Relaxed structures: Fm-3m TaC(100) on P6/mmm HfB2(10-11)

7 cells of TaC(100) on 5 of HfB2(10-11), with [011] along [1-210]; the film is strained by +3.3% and −3.8% in the plane and +0.3% along its normal. The learned potential PET-MAD placed the film on the substrate, for up to three pairs of terminations. DFT then relaxed up to 6 Å on each side of the interface, with the rest of the substrate held and the rest of the film rigid, and the same atoms of each slab alone.

The interface (60 B, 42 C, 30 Hf and 42 Ta atoms), relaxed in r2SCAN+rVV10:
174
Lattice="3.1328 0 0 -1.5664 22.0447 0 0 0 38.4" pbc="T T F"
B 0.002 2.275 6.909
B 1.568 6.684 6.909
B 0.002 11.093 6.909
B 1.568 15.502 6.909
B 0.002 19.911 6.909
Hf 1.567 0.425 7.166
Hf 0.001 4.834 7.166
Hf 1.567 9.243 7.166
Hf 0.001 13.652 7.166
Hf 1.567 18.061 7.166
B 1.568 2.902 7.389
B 0.002 7.311 7.389
B 1.568 11.72 7.389
B 0.002 16.128 7.389
B 1.568 20.537 7.389
B 1.566 4.045 8.919
B 0 8.454 8.919
B 1.566 12.863 8.919
B 0 17.271 8.919
B 1.566 21.68 8.919
Hf -0.001 2.128 9.305
Hf 1.566 6.537 9.305
Hf -0.001 10.946 9.305
Hf 1.566 15.355 9.305
Hf -0.001 19.764 9.305
B 1.566 0.213 9.604
B -0.001 4.622 9.604
B 1.566 9.031 9.604
B -0.001 13.44 9.604
B 1.566 17.849 9.604
B 1.567 1.327 11.055
B 0 5.736 11.055
B 1.567 10.145 11.055
B 0 14.554 11.055
B 1.567 18.963 11.055
Hf 1.566 3.816 11.406
Hf 0 8.225 11.406
Hf 1.566 12.634 11.406
Hf 0 17.043 11.406
Hf 1.566 21.452 11.406
B 0 1.883 11.754
B 1.566 6.292 11.754
B 0 10.701 11.754
B 1.566 15.11 11.754
B 0 19.519 11.754
B 0 2.996 13.18
B 1.566 7.405 13.18
B 0 11.814 13.18
B 1.566 16.223 13.18
B 0 20.632 13.18
Hf -0.007 5.475 13.52
Hf 0.007 14.296 13.526
Hf 1.572 18.707 13.546
Hf 1.562 1.071 13.551
Hf 1.565 9.892 13.565
B 1.559 3.556 13.879
B -0.003 7.973 13.898
B 1.571 12.373 13.891
B 0.008 16.79 13.892
B 1.564 21.19 13.902
B -0.012 0.245 15.345
B 1.55 4.676 15.29
B 1.58 13.506 15.298
B 0.018 17.903 15.343
B -0.004 9.078 15.371
Hf -0.02 2.731 15.67
Hf 1.553 7.163 15.654
Hf 0.008 11.559 15.7
Hf 1.589 15.987 15.653
Hf 0.005 20.371 15.71
B -0.021 5.242 15.988
B 0.021 14.078 16.003
B 1.545 0.81 16.058
B 1.564 9.628 16.107
B 1.588 18.442 16.067
B -0.027 6.346 17.415
B 0.038 15.209 17.427
B 1.519 1.902 17.507
B 1.594 19.593 17.513
B 1.572 10.756 17.561
Hf 1.531 4.407 17.706
Hf 1.591 13.264 17.724
Hf 3.101 0.028 17.884
Hf -0.013 8.816 17.925
Hf 0.055 17.696 17.887
B 1.541 6.857 18.082
B 1.615 15.695 18.13
B 0.023 20.195 18.125
B -0.064 2.499 18.18
B 0.015 11.402 18.222
C -0.094 3.509 19.396
C 0.039 12.488 19.433
Ta 1.704 19.836 20.027
C 2.968 0.071 20.098
Ta 1.397 1.688 20.062
Ta 1.568 10.742 20.133
C -0.042 9.186 20.239
C 0.177 18.353 20.209
Ta 1.481 7.608 20.423
Ta 1.757 16.804 20.436
C -0.114 6.148 20.507
Ta 1.694 13.875 20.518
C 0.159 15.317 20.495
Ta 1.419 4.681 20.555
Ta 2.823 0.031 22.161
C -1.154 20.102 22.343
C 1.219 1.439 22.404
C 1.588 10.796 22.429
Ta -0.031 9.3 22.485
Ta 0.323 18.537 22.469
Ta 2.795 2.985 22.603
C 1.312 4.558 22.631
C 1.456 7.702 22.601
Ta 0.084 12.296 22.616
C 1.721 13.867 22.616
C 1.846 17.002 22.581
Ta -0.183 6.122 22.685
Ta 0.233 15.464 22.676
Ta -1.028 20.198 24.59
Ta 1.062 1.353 24.732
C 0.502 18.672 24.747
C 0.847 21.83 24.704
C 2.693 2.932 24.771
Ta 1.238 4.527 24.779
Ta 1.407 7.672 24.803
C -0.062 9.231 24.772
Ta 1.6 10.787 24.753
C 0.117 12.356 24.783
Ta 1.749 13.901 24.784
C 0.311 15.505 24.846
Ta -1.125 17.119 24.775
C -0.245 6.104 24.851
C 0.932 1.351 27.006
Ta 2.61 2.925 27.006
C 1.155 4.5 27.006
Ta -0.299 6.074 27.006
C 1.379 7.649 27.006
Ta -0.075 9.224 27.006
C 1.603 10.798 27.006
Ta 0.148 12.373 27.006
C 1.827 13.948 27.006
Ta 0.372 15.522 27.006
C -1.082 17.097 27.006
Ta 0.596 18.671 27.006
C -0.859 20.246 27.006
Ta 0.82 21.821 27.006
Ta 0.934 1.352 29.177
Ta 1.158 4.501 29.177
Ta 1.382 7.65 29.177
Ta 1.606 10.799 29.177
Ta 1.829 13.949 29.177
Ta -1.08 17.098 29.177
Ta -0.856 20.247 29.177
C 2.614 2.929 29.256
C -0.295 6.078 29.256
C -0.071 9.227 29.256
C 0.153 12.376 29.256
C 0.377 15.526 29.256
C 0.601 18.675 29.256
C 0.824 21.824 29.256
Ta 2.619 2.931 31.314
Ta -0.29 6.08 31.314
Ta -0.067 9.229 31.314
Ta 0.157 12.378 31.314
Ta 0.381 15.528 31.314
Ta 0.605 18.677 31.314
Ta 0.829 21.826 31.314
C 0.94 1.355 31.545
C 1.164 4.504 31.545
C 1.388 7.654 31.545
C 1.612 10.803 31.545
C 1.835 13.952 31.545
C -1.074 17.101 31.545
C -0.85 20.251 31.545

The strained slab of Fm-3m TaC(100) alone (42 C and 42 Ta atoms), relaxed in r2SCAN+rVV10:
84
Lattice="3.1328 0 0 -1.5664 22.0447 0 0 0 25.6" pbc="T T F"
C 2.603 2.912 7.145
C -0.306 6.061 7.145
C -0.082 9.21 7.145
C 0.141 12.36 7.145
C 0.365 15.509 7.145
C 0.589 18.658 7.145
C 0.813 21.807 7.145
Ta 0.924 1.337 7.362
Ta 1.148 4.486 7.362
Ta 1.372 7.636 7.362
Ta 1.596 10.785 7.362
Ta 1.819 13.934 7.362
Ta -1.09 17.083 7.362
Ta -0.866 20.233 7.362
C 0.924 1.337 9.431
C 1.148 4.486 9.431
C 1.371 7.635 9.431
C 1.595 10.784 9.431
C 1.819 13.934 9.431
C -1.09 17.083 9.431
C -0.866 20.232 9.431
Ta 2.602 2.911 9.498
Ta -0.307 6.061 9.498
Ta -0.083 9.21 9.498
Ta 0.141 12.359 9.498
Ta 0.364 15.508 9.498
Ta 0.588 18.658 9.498
Ta 0.812 21.807 9.498
Ta 0.927 1.34 11.645
Ta 1.151 4.49 11.645
Ta 1.375 7.639 11.645
Ta 1.599 10.788 11.645
Ta 1.822 13.937 11.645
Ta -1.087 17.087 11.645
Ta -0.863 20.236 11.645
C 2.606 2.915 11.709
C -0.303 6.065 11.709
C -0.079 9.214 11.709
C 0.145 12.363 11.709
C 0.368 15.512 11.709
C 0.592 18.662 11.709
C 0.816 21.811 11.709
C 0.925 1.337 13.913
Ta 2.603 2.912 13.913
C 1.149 4.487 13.913
Ta -0.306 6.061 13.913
C 1.372 7.636 13.913
Ta -0.082 9.211 13.913
C 1.596 10.785 13.913
Ta 0.141 12.36 13.913
C 1.82 13.934 13.913
Ta 0.365 15.509 13.913
C -1.089 17.084 13.913
Ta 0.589 18.658 13.913
C -0.866 20.233 13.913
Ta 0.813 21.808 13.913
Ta 0.927 1.339 16.085
Ta 1.151 4.488 16.085
Ta 1.375 7.637 16.085
Ta 1.599 10.786 16.085
Ta 1.822 13.936 16.085
Ta -1.087 17.085 16.085
Ta -0.863 20.234 16.085
C 2.607 2.916 16.164
C -0.302 6.065 16.164
C -0.078 9.214 16.164
C 0.146 12.363 16.164
C 0.37 15.513 16.164
C 0.594 18.662 16.164
C 0.817 21.811 16.164
Ta 2.612 2.918 18.222
Ta -0.297 6.067 18.222
Ta -0.074 9.216 18.222
Ta 0.15 12.365 18.222
Ta 0.374 15.515 18.222
Ta 0.598 18.664 18.222
Ta 0.821 21.813 18.222
C 0.933 1.342 18.453
C 1.157 4.491 18.453
C 1.381 7.641 18.453
C 1.605 10.79 18.453
C 1.829 13.939 18.453
C -1.081 17.088 18.453
C -0.857 20.238 18.453
